Relaxed point defects in Sr2Bi2O5 (Pnma)

Each is one defect in a periodic cell, named by the atoms that it adds and removes. Nearby atoms may have rearranged, and its site needn't be the most stable one. Unless it was free, the lattice is the bulk crystal's, which may come from another functional.

One O vacancy (Bi16O39Sr16), relaxed in r2SCAN:
71
Lattice="0 6.1841 -7.6715 0 -6.1841 -7.6715 -14.3894 0 -15.343" pbc="T T T"
O -13.178 -0.052 -27.827
Sr -13.665 1.546 -25.899
Bi -11.639 -1.533 -24.033
O -13.064 -0.052 -24.006
O -8.388 0.05 -24.033
O -13.064 3.144 -24.006
O -13.049 -3.012 -23.929
Sr -13.586 -4.638 -22.069
Sr -13.574 1.546 -22.098
O -10.943 -1.54 -22.04
Sr -8.169 -1.545 -22.029
O -13.178 -3.04 -20.156
O -13.138 -0.069 -20.211
Bi -9.952 1.546 -20.194
O -13.138 3.161 -20.211
Bi -11.752 -1.567 -20.08
O -8.54 0.066 -20.075
Sr -6.441 1.546 -20.121
O -8.54 3.026 -20.075
Bi -11.752 4.659 -20.08
O -8.492 -3.148 -20.045
Bi -9.902 -4.638 -19.83
O -5.849 -0.053 -18.264
Sr -7.926 -1.512 -18.218
Sr -13.416 1.546 -18.219
O -10.671 1.546 -18.184
Bi -9.798 -4.638 -16.515
O -8.388 -3.142 -16.361
Bi -11.639 -1.559 -16.361
O -13.049 -0.08 -16.257
O -8.444 0.065 -16.339
Sr -6.253 1.546 -16.297
O -3.459 1.546 -16.327
O -8.444 3.027 -16.339
Bi -9.85 1.546 -16.201
O -1.311 0.069 -14.45
O -10.943 -1.552 -14.368
Bi -4.555 -1.553 -14.449
Sr -8.169 -1.547 -14.358
O -5.958 -3.028 -14.308
O -5.948 -0.064 -14.317
Bi -2.724 1.546 -14.343
O -5.948 3.156 -14.317
O -3.703 -1.57 -12.496
Sr -0.962 -1.554 -12.494
O -3.703 4.662 -12.496
O -8.492 0.056 -12.374
Sr -6.413 1.546 -12.447
Bi -2.634 -4.638 -10.619
O -5.849 -3.039 -10.593
O -5.812 -0.072 -10.592
Bi -2.762 1.546 -10.613
O -5.812 3.164 -10.592
O -1.228 -3.157 -10.505
Sr -7.926 -1.58 -10.546
Bi -4.422 -1.572 -10.5
O -1.344 0.062 -10.507
O -1.344 3.03 -10.507
Bi -4.422 4.664 -10.5
Sr -0.773 -1.554 -8.636
Sr -6.238 1.546 -8.622
O -3.505 1.546 -8.629
Sr -0.773 4.646 -8.636
O -1.311 -3.161 -6.779
Bi -4.555 -1.539 -6.778
O -1.303 0.072 -6.789
O -1.303 3.02 -6.789
Bi -2.717 1.546 -6.661
O -5.958 -0.064 -6.636
Sr -0.962 -1.538 -4.823
O -1.228 0.065 -2.833
